Relaxed crystal structures

Mo2Si (P4/nmm), relaxed in PBEsol:
{"group": "P4/nmm", "origin": 2, "cell": {"a": 3.161, "c": 8.606}, "sites": [["Si", "2c", 0.25, 0.25, 0.0803], ["Mo", "2c", 0.25, 0.25, 0.7719], ["Mo", "2c", 0.25, 0.25, 0.4121]]}

Mo6Re (C2/m), relaxed in r2SCAN:
{"group": "C2/m", "cell": {"a": 4.469, "b": 3.138, "c": 31.003, "beta": 91.04}, "sites": [["Re", "4i", 0.1875, 0, 0.034], ["Mo", "4i", 0.6943, 0, 0.1047], ["Mo", "4i", 0.2078, 0, 0.1765], ["Mo", "4i", 0.7175, 0, 0.2484], ["Mo", "4i", 0.2265, 0, 0.3203], ["Mo", "4i", 0.7358, 0, 0.3922], ["Mo", "4i", 0.2454, 0, 0.4641]]}

Mo6Os (C2/m), relaxed in r2SCAN:
{"group": "C2/m", "cell": {"a": 4.486, "b": 3.112, "c": 30.954, "beta": 89.66}, "sites": [["Os", "4i", 0.1756, 0, 0.034], ["Mo", "4i", 0.7707, 0, 0.1037], ["Mo", "4i", 0.2655, 0, 0.1758], ["Mo", "4i", 0.7606, 0, 0.2477], ["Mo", "4i", 0.2575, 0, 0.3198], ["Mo", "4i", 0.7543, 0, 0.3919], ["Mo", "4i", 0.2515, 0, 0.4639]]}

Mo5Re (P21/m), relaxed in r2SCAN:
{"group": "P2_1/m", "cell": {"a": 2.717, "b": 4.436, "c": 15.424, "beta": 90.02}, "sites": [["Re", "2e", 0.1786, 0.25, 0.0418], ["Mo", "2e", 0.8428, 0.25, 0.2071], ["Mo", "2e", 0.5011, 0.25, 0.3745], ["Mo", "2e", 0.1668, 0.25, 0.5421], ["Mo", "2e", 0.8318, 0.25, 0.7096], ["Mo", "2e", 0.4886, 0.25, 0.8773]]}

WMo14 (I4/m), relaxed in r2SCAN:
{"group": "I4/m", "cell": {"a": 7.05, "c": 9.452}, "sites": [["W", "2a", 0, 0, 0], ["Mo", "4e", 0, 0, 0.3332], ["Mo", "8h", 0.3995, 0.8, 0], ["Mo", "16i", 0.4, 0.8001, 0.3334]]}

Mo9Pd2Pt (C2/m), relaxed in PBEsol:
{"group": "C2/m", "cell": {"a": 4.428, "b": 3.116, "c": 26.496, "beta": 94.32}, "sites": [["Pt", "2a", 0, 0, 0], ["Pd", "4i", 0.4232, 0, 0.0849], ["Mo", "4i", 0.8396, 0, 0.1652], ["Mo", "4i", 0.3836, 0, 0.2484], ["Mo", "4i", 0.9242, 0, 0.3322], ["Mo", "4i", 0.4623, 0, 0.4161], ["Mo", "2c", 0, 0, 0.5]]}

Mo5ReSi2 (P4mm), relaxed in PBEsol:
{"group": "P4mm", "cell": {"a": 3.134, "c": 11.75}, "sites": [["Si", "1a", 0, 0, 0], ["Si", "1b", 0.5, 0.5, 0.1179], ["Re", "1a", 0, 0, 0.2215], ["Mo", "1b", 0.5, 0.5, 0.3637], ["Mo", "1a", 0, 0, 0.4943], ["Mo", "1b", 0.5, 0.5, 0.6245], ["Mo", "1a", 0, 0, 0.7543], ["Mo", "1b", 0.5, 0.5, 0.8949]]}

Mo4RuOsSi2 (P4mm), relaxed in PBEsol:
{"group": "P4mm", "cell": {"a": 3.113, "c": 11.752}, "sites": [["Si", "1a", 0, 0, 0], ["Si", "1b", 0.5, 0.5, 0.1211], ["Os", "1a", 0, 0, 0.2156], ["Mo", "1b", 0.5, 0.5, 0.3727], ["Mo", "1a", 0, 0, 0.4941], ["Mo", "1b", 0.5, 0.5, 0.6323], ["Mo", "1a", 0, 0, 0.7526], ["Ru", "1b", 0.5, 0.5, 0.9108]]}

Mo5OsGaSi (P4mm), relaxed in PBEsol:
{"group": "P4mm", "cell": {"a": 3.13, "c": 11.95}, "sites": [["Ga", "1a", 0, 0, 0], ["Si", "1b", 0.5, 0.5, 0.1212], ["Os", "1a", 0, 0, 0.2244], ["Mo", "1b", 0.5, 0.5, 0.3692], ["Mo", "1a", 0, 0, 0.4958], ["Mo", "1b", 0.5, 0.5, 0.624], ["Mo", "1a", 0, 0, 0.7548], ["Mo", "1b", 0.5, 0.5, 0.8846]]}

Mo25Re3 (Amm2), relaxed in r2SCAN:
{"group": "Amm2", "cell": {"a": 62.051, "b": 3.138, "c": 4.47}, "sites": [["Re", "2a", 0, 0, 0], ["Re", "4c", 0.0343, 0, 0.3902], ["Mo", "4c", 0.0696, 0, 0.8876], ["Mo", "4c", 0.1055, 0, 0.391], ["Mo", "4c", 0.1414, 0, 0.8917], ["Mo", "4c", 0.1773, 0, 0.3912], ["Mo", "4c", 0.2131, 0, 0.8908], ["Mo", "4c", 0.249, 0, 0.3906], ["Mo", "4c", 0.2848, 0, 0.8904], ["Mo", "4c", 0.3207, 0, 0.3902], ["Mo", "4c", 0.3566, 0, 0.89], ["Mo", "4c", 0.3924, 0, 0.3899], ["Mo", "4c", 0.4283, 0, 0.8898], ["Mo", "4c", 0.4641, 0, 0.3897], ["Mo", "2b", 0.5, 0, 0.8897]]}

WMo7Re (C2/m), relaxed in r2SCAN:
{"group": "C2/m", "cell": {"a": 4.472, "b": 3.142, "c": 39.921, "beta": 90.77}, "sites": [["Re", "4i", 0.1875, 0, 0.0264], ["W", "4i", 0.694, 0, 0.0815], ["Mo", "4i", 0.205, 0, 0.1374], ["Mo", "4i", 0.7119, 0, 0.1933], ["Mo", "4i", 0.2183, 0, 0.2491], ["Mo", "4i", 0.7254, 0, 0.3049], ["Mo", "4i", 0.2322, 0, 0.3606], ["Mo", "4i", 0.7393, 0, 0.4164], ["Mo", "4i", 0.2465, 0, 0.4721]]}
